Relaxed surfaces of Cu2ZnGeTeS3 (P1)

Miller indices refer to the conventional cell with roughly a = 5.4 Å, b = 5.4 Å, c = 6.7 Å, alpha = 114.1°, beta = 114.1°, gamma = 90.0°. A slab's termination, or an adsorbate's site, needn't be the most stable one. Unless it was free, the lattice is the bulk crystal's, which may come from another functional.

A (100) slab (6 Cu, 3 Ge, 9 S, 3 Te and 3 Zn atoms), relaxed in r2SCAN+rVV10 with the first 10 atoms held:
24
Lattice="5.4631 0 0 2.7113 6.0488 0 0 0 28.374" pbc="T T F"
Cu 2.758 0.18 11.46
Te 3.975 4.238 12.022
Zn 5.476 2.286 12.787
S 3.993 0.578 13.374
Ge 2.519 4.841 14.028
S 6.699 3.072 14.612
Cu 2.44 1.162 14.949
S 3.91 5.469 15.731
Cu 5.408 3.813 16.352
Te 3.914 1.822 16.914
Te 1.169 0.657 6.973
Zn 5.1 4.978 8.366
S 4.024 2.975 8.473
Ge 5.351 1.268 9.056
S 6.811 5.517 9.771
Cu 2.505 3.558 10.038
S 1.253 1.826 10.846
Zn 2.71 5.944 17.678
S 6.652 4.24 18.259
Ge 2.481 2.464 18.928
S 1.283 0.596 19.569
Cu 4.929 4.535 19.607
Cu 5.137 1.787 20.333
S 3.571 3.173 20.761

A (010) slab (6 Cu, 3 Ge, 9 S, 3 Te and 3 Zn atoms), relaxed in r2SCAN+rVV10 with the first 8 atoms held:
24
Lattice="5.4565 0 0 2.6472 6.0954 0 0 0 28.049" pbc="T T F"
Cu 5.293 1.235 11.991
S 4.046 3.093 12.472
Cu 5.181 5.04 12.842
S 1.362 0.734 13.654
Ge 2.725 2.492 14.207
Te 6.634 4.419 14.835
Zn 5.519 0.273 15.542
S 3.959 1.96 16.058
S 3.747 0.55 7.32
Cu 2.606 5.463 7.889
Cu 4.846 2.197 8.317
S 4.11 4.273 8.829
Ge 5.502 6.054 9.316
Te 1.251 1.888 9.935
Zn 2.738 3.869 10.742
S 6.668 5.566 11.225
Cu 5.156 3.777 16.841
S 3.95 5.654 17.335
Cu 2.634 1.365 17.854
S 6.827 3.229 18.314
Ge 2.607 5.022 19.093
Zn 5.102 2.893 19.706
Te 3.856 0.716 20.001
S 3.842 4.402 20.766

A (01-1) slab (12 Cu, 6 Ge, 18 S, 6 Te and 6 Zn atoms), relaxed in r2SCAN+rVV10 with the first 22 atoms held:
48
Lattice="6.6287 0 0 2.1697 9.9605 0 0 0 28.9514" pbc="T T F"
Te 1.07 2.133 11.382
Te 5.47 7.113 11.382
Cu 5.272 2.583 12.027
Cu 3.042 7.563 12.027
S 4.403 0.522 12.615
S 2.174 5.502 12.615
Zn 2.238 0.976 13.369
Zn 6.637 5.957 13.369
S 5.42 4.015 13.807
S 3.19 8.995 13.807
Ge 3.281 4.505 14.356
Ge 7.68 9.485 14.356
S 2.138 2.642 15.032
S 6.537 7.622 15.032
Cu 6.67 3.332 15.591
Cu 4.44 8.312 15.591
Te 5.465 1.2 16.279
Te 3.235 6.18 16.279
Cu 3.037 1.65 16.924
Cu 7.436 6.63 16.924
S 6.568 4.569 17.512
S 4.339 9.549 17.512
S 6.594 1.243 7.676
S 4.346 6.21 7.756
Cu 5.136 8.152 8.127
S 7.638 4.944 8.741
S 3.217 0.178 8.822
Zn 4.831 1.853 8.874
Zn 2.434 6.692 8.992
Ge 1.031 0.498 9.433
Ge 5.577 5.397 9.494
S 4.321 3.604 10.187
S 2.087 8.584 10.192
Cu 2.163 4.334 10.622
Cu 6.565 9.29 10.619
Zn 0.019 0.013 18.28
Zn 4.427 5.023 18.314
S 3.12 3.105 18.664
S 7.565 8.059 18.677
Ge 5.412 8.5 19.308
Ge 1.002 3.703 19.36
S 6.427 1.773 19.839
S 4.339 6.639 19.954
Cu 2.14 6.771 20.015
Cu 4.139 1.798 20.11
Cu 1.477 0.966 20.885
Te 7.682 5.017 21.458
Te 5.666 9.803 21.542

A (10-1) slab (12 Cu, 6 Ge, 18 S, 6 Te and 6 Zn atoms), relaxed in r2SCAN+rVV10 with the first 20 atoms held:
48
Lattice="6.645 0 0 2.2874 10.0198 0 0 0 28.8286" pbc="T T F"
S 2.336 2.558 11.543
S 6.802 7.568 11.543
Cu 3.507 4.475 11.986
Cu 7.973 9.484 11.986
S 5.626 4.05 12.808
S 3.447 9.06 12.808
Cu 2.02 1.108 13.278
Cu 6.486 6.117 13.278
Te 4.415 0.542 13.92
Te 2.237 5.552 13.92
Ge 5.641 2.663 14.631
Ge 3.462 7.673 14.631
S 1.149 2.082 15.143
S 5.615 7.092 15.143
Zn 2.331 3.956 15.942
Zn 6.797 8.966 15.942
S 4.592 3.607 16.4
S 2.413 8.616 16.4
Cu 1.297 0.513 16.842
Cu 5.763 5.523 16.842
S 8.216 7.767 7.904
S 3.521 3.034 7.986
Cu 6.284 8.592 8.075
Te 6.782 4.474 8.798
Te 4.356 9.716 8.932
Cu 8.442 9.652 9.016
Cu 4.341 4.726 9.13
Ge 3.417 1.763 9.695
Ge 7.91 6.535 9.773
S 5.505 1.127 10.443
S 3.409 6.148 10.463
Zn 6.775 3.046 10.943
Zn 4.606 8.077 10.967
S 3.412 0.118 17.665
S 1.243 5.099 17.676
Cu 4.247 2.181 18.146
Cu 2.094 7.146 18.12
Te 6.675 1.637 18.781
Te 4.523 6.675 18.788
Ge 1.374 3.713 19.482
Ge 5.73 8.847 19.535
S 7.913 8.282 19.96
S 3.409 3.044 20.094
Zn 4.914 4.714 20.323
Zn 2.891 9.874 20.457
Cu 7.535 6.416 20.885
S 6.937 4.44 21.372
S 4.859 9.568 21.413

A (-111) slab (8 Cu, 4 Ge, 12 S, 4 Te and 4 Zn atoms), relaxed in r2SCAN+rVV10 with the first 16 atoms held:
32
Lattice="6.7116 0 0 0.0058 7.6779 0 0 0 24.5534" pbc="T T F"
S 0.034 0.041 10.278
Te 3.349 1.974 10.277
S 0.061 3.786 10.321
S 3.47 5.719 10.267
Cu 5.679 5.75 10.864
Ge 5.747 1.909 11.143
Cu 2.177 4.057 11.149
Zn 2.226 7.496 11.128
S 5.754 1.883 13.404
S 2.324 3.883 13.415
Te 5.638 5.816 13.414
S 2.351 7.628 13.458
Cu 1.252 1.914 14.001
Cu 4.461 0.221 14.286
Zn 4.51 3.66 14.265
Ge 1.325 5.751 14.28
Te 1.158 5.795 6.915
S 1.204 1.844 7.194
S 4.506 3.855 7.21
S 4.553 7.611 7.227
Cu 3.368 1.862 7.693
Cu 6.682 0.174 7.94
Zn 0.014 3.638 7.943
Ge 3.523 5.753 7.952
S 4.503 0.114 16.573
S 4.523 3.829 16.588
S 1.294 5.794 16.561
Te 1.394 2.05 16.698
Cu 3.528 5.813 16.74
Zn 0.011 7.672 16.749
Cu 6.671 4.056 16.792
Ge 3.794 1.973 17.933

A (11-2) slab (8 Cu, 4 Ge, 12 S, 4 Te and 4 Zn atoms), relaxed in r2SCAN+rVV10 with the first 16 atoms held:
32
Lattice="6.645 0 0 0.0778 7.7642 0 0 0 24.5868" pbc="T T F"
Cu 5.685 1.765 10.284
Cu 2.02 3.855 10.264
Ge 5.641 5.915 10.347
Zn 2.331 7.744 10.561
Te 4.415 3.815 11.118
S 1.149 5.781 11.109
S 4.592 7.757 11.136
S 1.16 1.948 11.19
Cu 1.297 5.62 13.417
Cu 4.276 7.71 13.397
Ge 1.175 2.006 13.481
Zn 4.51 3.835 13.695
S 3.327 1.872 14.243
S 0.126 3.848 14.27
S 3.416 5.803 14.323
Te 6.672 7.67 14.252
Ge 3.412 2.128 6.687
Cu 6.434 0.095 7.81
Cu 3.46 5.605 7.842
Te 2.248 0.034 7.887
Zn 0.076 3.805 7.884
S 5.415 1.998 7.982
S 2.288 3.78 7.977
S 5.646 5.837 8.064
Cu 3.47 1.751 16.597
Cu 6.525 3.693 16.577
Ge 3.42 5.789 16.642
Zn 0.162 7.589 16.925
S 5.591 1.792 17.17
S 5.572 5.641 17.314
S 2.448 7.637 17.43
Te 2.232 3.725 17.651

A (11-2) slab (8 Cu, 4 Ge, 12 S, 4 Te and 4 Zn atoms), relaxed in r2SCAN+rVV10 with the first 16 atoms held:
32
Lattice="6.645 0 0 0.0778 7.7642 0 0 0 24.5868" pbc="T T F"
Cu 5.685 1.765 10.284
Cu 2.02 3.855 10.264
Ge 5.641 5.915 10.347
Zn 2.331 7.744 10.561
Te 4.415 3.815 11.118
S 1.149 5.781 11.109
S 4.592 7.757 11.136
S 1.16 1.948 11.19
Cu 1.297 5.62 13.417
Cu 4.276 7.71 13.397
Ge 1.175 2.006 13.481
Zn 4.51 3.835 13.695
S 3.327 1.872 14.243
S 0.126 3.848 14.27
S 3.416 5.803 14.323
Te 6.672 7.67 14.252
Ge 3.415 2.121 6.688
Cu 6.437 0.09 7.809
Cu 3.458 5.594 7.845
Te 2.251 0.028 7.887
Zn 0.073 3.803 7.882
S 5.418 1.994 7.981
S 2.286 3.771 7.977
S 5.643 5.835 8.062
Cu 3.47 1.786 16.608
Cu 6.502 3.727 16.583
Ge 3.408 5.823 16.639
Zn 0.141 7.652 16.915
S 5.582 1.842 17.251
S 5.558 5.683 17.309
S 2.439 7.675 17.418
Te 2.217 3.758 17.649

A (11-3) slab (10 Cu, 5 Ge, 15 S, 5 Te and 5 Zn atoms), relaxed in r2SCAN+rVV10 with the first 16 atoms held:
40
Lattice="7.7646 0 0 3.8204 9.4001 0 0 0 24.295" pbc="T T F"
Cu 2.132 3.233 10.371
Ge 5.747 3.174 10.46
S 5.859 5.458 10.461
S 9.692 5.532 10.52
Te 7.859 2.295 11.588
S 3.915 2.43 11.56
Cu 3.899 9.152 11.581
Zn 3.951 0.107 11.771
Cu 6.019 6.369 12.586
Ge 9.634 6.309 12.675
S 9.746 8.594 12.676
S 5.815 8.667 12.735
Cu 3.966 2.887 13.796
Te 3.982 5.431 13.803
S 7.802 5.566 13.775
Zn 7.838 3.242 13.986
Te 3.101 5.524 6.91
S 8.371 5.448 7.147
Cu 3.795 3.322 7.792
Ge 5.612 9.24 7.831
Zn 7.924 3.401 7.888
S 1.982 2.155 8.341
S 5.819 2.468 8.285
Cu 6.081 0.283 8.824
Cu 7.778 5.946 9.297
Te 7.739 8.529 9.32
Zn 3.842 6.252 9.361
S 3.965 8.583 9.408
S 2.024 2.168 14.764
S 5.915 2.262 14.859
Cu 9.808 9.356 14.861
Ge 5.804 9.249 14.971
S 3.934 8.77 16.046
Cu 7.988 5.949 16.097
Cu 2.443 3.661 16.318
Zn 3.913 6.467 16.288
Te 7.882 8.552 16.328
Ge 4.87 3.356 16.638
S 5.916 5.321 16.864
S 9.837 5.543 17.291

A (20-3) slab (12 Cu, 6 Ge, 18 S, 6 Te and 6 Zn atoms), relaxed in r2SCAN+rVV10 with the first 16 atoms held:
48
Lattice="5.4631 0 0 -0.2242 15.4573 0 0 0 24.1629" pbc="T T F"
Cu 2.758 5.843 10.959
S 4.048 3.959 11.116
Cu 2.44 9.465 11.121
Te 3.914 11.538 11.111
S 3.849 15.446 11.106
S 3.993 7.786 11.181
Ge 2.458 13.632 11.168
Zn 2.826 1.979 11.29
Cu 0.108 0.058 12.873
Cu 5.253 3.68 13.035
Te 1.264 5.753 13.025
S 1.199 9.661 13.02
S 1.174 13.631 13.03
S 1.342 2.001 13.096
Ge 5.271 7.847 13.082
Zn -0.048 11.651 13.204
Te 4.022 7.779 6.957
S 3.913 15.353 7.072
Ge 2.437 9.874 7.229
S 4.112 3.965 7.439
S 3.924 11.581 7.375
Cu 3.46 1.867 7.656
Zn 2.901 13.554 7.825
Cu 2.918 5.773 7.923
Te 1.356 1.835 9.116
Cu -0.007 11.588 9.079
Cu 4.942 15.304 9.067
Ge 5.383 3.981 9.245
Zn 5.324 7.847 9.207
S 1.254 9.715 9.24
S 1.197 5.877 9.268
S 1.116 13.604 9.297
S 3.996 3.916 14.93
S 3.962 7.87 14.94
Cu 2.549 9.742 14.912
S 3.888 11.58 14.927
Ge 2.653 2.097 14.996
Cu 2.366 13.258 14.967
Te 3.819 15.386 14.961
Zn 2.642 5.871 15.253
Cu 0.284 4.042 16.325
Cu 0.163 7.415 16.331
Zn 0.395 15.419 16.526
S 1.416 2.102 16.844
S 1.152 13.333 16.868
S 1.38 5.79 17.118
Te 1.264 9.609 17.094
Ge 4.939 11.663 17.068

A (01-2) slab (8 Cu, 4 Ge, 12 S, 4 Te and 4 Zn atoms), relaxed in r2SCAN+rVV10 with the first 13 atoms held:
32
Lattice="5.4565 0 0 -2.6868 9.7846 0 0 0 25.9708" pbc="T T F"
Zn 0.085 2.908 10.732
S 1.384 4.835 10.976
Cu -0.142 6.545 11.285
Te 1.26 8.627 11.743
Cu 2.494 0.893 12.134
S 3.98 2.586 12.467
Ge 2.747 4.486 12.785
S -1.389 6.277 13.186
Zn 2.793 8.145 13.76
S 1.323 0.289 14.004
Cu -0.203 1.998 14.313
Te 1.199 4.08 14.771
Cu -0.254 6.131 15.162
S 0.834 4.99 7.483
S 1.601 9.027 7.852
Zn 0.436 7.06 8.252
Te 4.412 3.557 8.393
Cu 2.949 0.658 8.78
Cu 2.54 5.192 9.014
S -1.513 6.96 9.482
Ge 2.846 8.91 9.762
S 1.344 1.011 10.159
S 1.171 7.899 15.431
Ge -0.113 9.728 15.922
S 3.964 1.718 16.166
Zn 2.8 3.587 16.828
S -1.471 5.589 17.025
Cu 2.517 7.301 17.15
Cu 0.192 1.761 17.611
Ge 0.647 5.754 18.001
Te -1.445 9.268 18.052
S 1.155 3.568 18.452

A (011) slab (8 Cu, 4 Ge, 12 S, 4 Te and 4 Zn atoms), relaxed in r2SCAN+rVV10 with the first 12 atoms held:
32
Lattice="5.4565 0 0 2.5859 9.8685 0 0 0 25.8665" pbc="T T F"
Cu 5.181 9.077 10.692
S 4.046 7.201 11.328
Cu 5.293 5.347 11.825
S 4.02 3.418 12.005
Zn 5.581 1.695 12.387
Te 6.634 9.519 12.732
Ge 2.725 7.532 13.135
S 6.819 5.73 13.519
Cu 2.533 3.773 13.694
S 1.399 1.897 14.331
Cu 2.646 0.042 14.827
S 3.959 7.982 15.008
S 4.111 6.723 7.54
Ge 4.821 8.868 7.913
Cu 4.639 4.679 8.15
S 3.905 2.584 8.238
S 6.809 8.806 9.076
Cu 5.156 0.976 9.151
Zn 2.718 6.934 9.352
Te 6.635 4.923 9.685
Ge 2.791 2.981 10.095
S 1.435 1.182 10.544
Zn 5.569 6.314 15.372
Te 3.922 4.292 15.851
Ge 5.442 2.205 16.118
S 4.32 0.263 16.453
Cu 2.849 8.315 16.954
Cu 1.883 4.571 17.404
S 6.663 6.722 17.378
Zn 2.398 0.44 17.702
S 1.242 2.421 17.967
Te 4.72 7.917 18.68

A (110) slab (8 Cu, 4 Ge, 12 S, 4 Te and 4 Zn atoms), relaxed in r2SCAN+rVV10 with the first 16 atoms held:
32
Lattice="6.6454 0 0 0.0887 7.764 0 0 0 24.6051" pbc="T T F"
S 1.15 1.968 10.294
Te 4.474 3.884 10.263
S 4.458 0.063 10.399
S 1.135 5.9 10.368
Cu 2.221 0.038 10.853
Ge 5.625 5.983 11.143
Cu 5.667 1.833 11.203
Zn 2.075 3.932 11.208
Te 2.211 0.022 13.397
S 5.621 5.871 13.428
S 5.518 2.039 13.501
S 2.285 3.966 13.532
Cu 0.048 3.941 13.986
Zn 6.458 0.071 14.342
Ge 3.363 2.122 14.276
Cu 3.493 5.736 14.336
Te 0.188 7.696 6.921
S 0.189 3.827 7.215
S 3.363 1.911 7.332
S 3.44 5.658 7.578
Cu 4.622 3.803 7.729
Ge 1.211 2.02 7.975
Cu 1.307 5.669 8.03
Zn 4.449 7.671 8.019
S 3.388 2.088 16.56
S 3.238 6.106 16.623
S 6.618 0.126 16.666
Te 0.129 4.137 16.672
Cu 4.437 0.11 16.78
Cu 1.203 1.915 16.805
Zn 4.296 4.175 16.865
Ge 1.22 6.248 17.917

A (110) slab (8 Cu, 4 Ge, 12 S, 4 Te and 4 Zn atoms), relaxed in r2SCAN+rVV10 with the first 16 atoms held:
32
Lattice="6.6454 0 0 0.0887 7.764 0 0 0 24.6051" pbc="T T F"
S 1.15 1.968 10.294
Te 4.474 3.884 10.263
S 4.458 0.063 10.399
S 1.135 5.9 10.368
Cu 2.221 0.038 10.853
Ge 5.625 5.983 11.143
Cu 5.667 1.833 11.203
Zn 2.075 3.932 11.208
Te 2.211 0.022 13.397
S 5.621 5.871 13.428
S 5.518 2.039 13.501
S 2.285 3.966 13.532
Cu 0.048 3.941 13.986
Zn 6.458 0.071 14.342
Ge 3.363 2.122 14.276
Cu 3.493 5.736 14.336
Te 0.164 7.734 6.918
S 0.161 3.87 7.226
S 3.336 1.957 7.328
S 3.414 5.721 7.481
Cu 4.58 3.861 7.718
Ge 1.183 2.055 7.977
Cu 1.289 5.697 8.025
Zn 4.412 7.707 8.008
S 3.386 2.082 16.561
S 3.234 6.101 16.623
S 6.616 0.122 16.668
Te 0.126 4.135 16.672
Cu 4.435 0.103 16.775
Cu 1.199 1.913 16.805
Zn 4.291 4.169 16.869
Ge 1.217 6.245 17.919

A (10-2) slab (8 Cu, 4 Ge, 12 S, 4 Te and 4 Zn atoms), relaxed in r2SCAN+rVV10 with the first 12 atoms held:
32
Lattice="5.4631 0 0 2.5889 9.8598 0 0 0 25.9145" pbc="T T F"
S 1.342 2.716 10.929
Cu 5.571 0.767 11.088
S 3.987 8.809 11.608
Zn 2.765 6.9 12.163
S 4.012 4.913 12.369
Ge 2.621 3.145 12.782
Te 4.077 1.08 13.133
Cu 5.192 8.908 13.545
S 6.744 7.273 13.93
Cu 5.51 5.324 14.089
S 1.337 3.506 14.609
Zn 5.578 1.597 15.164
Te 6.038 2.599 7.234
S 4.079 8.205 7.944
Cu 0.338 0.284 8.173
S 4.222 3.93 8.556
Cu 3.517 6.073 8.562
Zn 2.575 2.336 8.968
S 3.962 0.463 9.444
Ge 5.328 8.457 9.735
Te 6.815 6.328 10.017
Cu 5.211 4.366 10.535
S 3.985 9.487 15.402
Ge 2.59 7.73 15.763
Te 3.953 5.574 16.139
Cu 2.43 3.529 16.685
Cu 5.718 9.784 16.789
S 4.123 1.954 16.974
Zn 5.927 5.999 17.658
S 6.884 8.066 17.653
Ge 0.679 1.992 18.201
S 1.333 4.131 18.592

A (11-1) slab (6 Cu, 3 Ge, 9 S, 3 Te and 3 Zn atoms), relaxed in r2SCAN+rVV10 with the first 8 atoms held:
24
Lattice="6.6287 0 0 2.1646 6.353 0 0 0 24.1138" pbc="T T F"
Cu 4.288 3.091 10.969
S 2.191 3.961 11.145
S 4.39 0.822 11.239
Zn 8.72 6.304 11.369
Ge 3.283 0.115 13.117
S 1.144 0.851 13.145
Cu 1.292 3.134 13.115
Te 5.493 3.918 13.051
S 4.269 0.868 7.117
S 2.106 3.966 7.489
Cu 8.159 6.086 7.7
Zn 4.139 2.897 7.94
Cu 3.628 0.107 9.144
Te 1.119 0.719 9.193
Ge 7.644 3.273 9.293
S 5.542 4.108 9.294
Cu 2.173 6.287 14.939
S 4.45 0.79 14.956
S 2.134 3.988 15.039
Zn 4.309 3.138 15.241
Cu 5.247 6.082 16.375
Ge 7.59 3.188 16.841
S 5.505 3.983 17.044
Te 0.943 0.662 17.251

A (1-11) slab (8 Cu, 4 Ge, 12 S, 4 Te and 4 Zn atoms), relaxed in r2SCAN+rVV10 with the first 16 atoms held:
32
Lattice="6.6287 0 0 -0.0051 7.6779 0 0 0 24.7278" pbc="T T F"
Cu 4.283 4.057 10.306
Zn 4.316 7.496 10.344
Cu 1.287 1.911 10.352
Ge 1.043 5.748 10.509
Te 5.488 1.976 11.136
S 2.186 3.882 11.177
S 5.533 5.721 11.245
S 2.15 7.627 11.214
Cu 2.054 0.221 13.483
Zn 2.086 3.66 13.52
Cu 5.681 5.753 13.529
Ge 5.443 1.912 13.686
Te 3.254 5.818 14.313
S 6.585 0.047 14.353
S 3.304 1.885 14.421
S 6.549 3.791 14.39
Ge 3.366 1.776 6.799
Cu 6.525 0.244 7.854
Zn 6.578 3.493 7.862
Cu 3.616 5.605 7.864
Te 1.118 5.741 7.877
S 4.377 3.576 8.026
S 4.383 7.657 8.009
S 1.366 1.811 8.072
Cu 6.516 4.014 16.739
Cu 3.43 1.98 16.799
Zn 6.571 7.662 16.769
Ge 3.268 5.776 16.885
S 4.379 3.934 17.547
S 1.1 5.756 17.565
S 4.333 7.658 17.553
Te 1.107 2.051 17.839

A (12-2) slab (10 Cu, 5 Ge, 15 S, 5 Te and 5 Zn atoms), relaxed in r2SCAN+rVV10 with the first 14 atoms held:
40
Lattice="6.6287 0 0 -0.0649 10.27 0 0 0 25.765" pbc="T T F"
Cu 4.288 4.221 10.781
S 3.309 8.849 11.261
Ge 5.448 8.157 11.511
S 4.39 2.218 11.88
Zn 6.555 1.459 12.325
Te 5.493 5.767 12.402
Cu 1.292 5.064 12.755
S -0.038 9.472 12.993
Cu 2.059 8.599 13.155
S 1.144 2.957 13.636
Ge 3.283 2.264 13.886
S 2.16 6.595 14.254
Zn 4.326 5.837 14.7
Te 3.264 10.145 14.777
S 2.4 4.216 7.387
Te 2.99 6.689 7.376
S 4.175 0.657 8.002
Zn 4.221 2.834 8.131
Cu 5.145 6.63 8.579
S 5.632 4.475 8.864
Cu 5.998 0.009 8.974
Ge 1.131 3.855 9.294
S 6.508 8.155 9.487
Zn 2.182 7.347 9.825
Te 1.169 1.389 9.992
Cu 3.657 0.689 10.251
S 2.226 5.165 10.744
Cu 5.67 9.426 15.074
S 4.473 3.582 15.334
Cu 0.065 2.819 15.722
S 5.676 7.318 15.911
Ge 1.175 6.564 16.342
S 6.569 0.666 16.515
Zn 2.108 0.056 17.084
Cu 3.238 3.08 17.13
Cu 4.042 7.658 17.215
Te 1.052 4.327 17.559
S 2.04 8.056 17.817
Ge 5.605 1.694 18.372
S 3.353 1.354 18.53
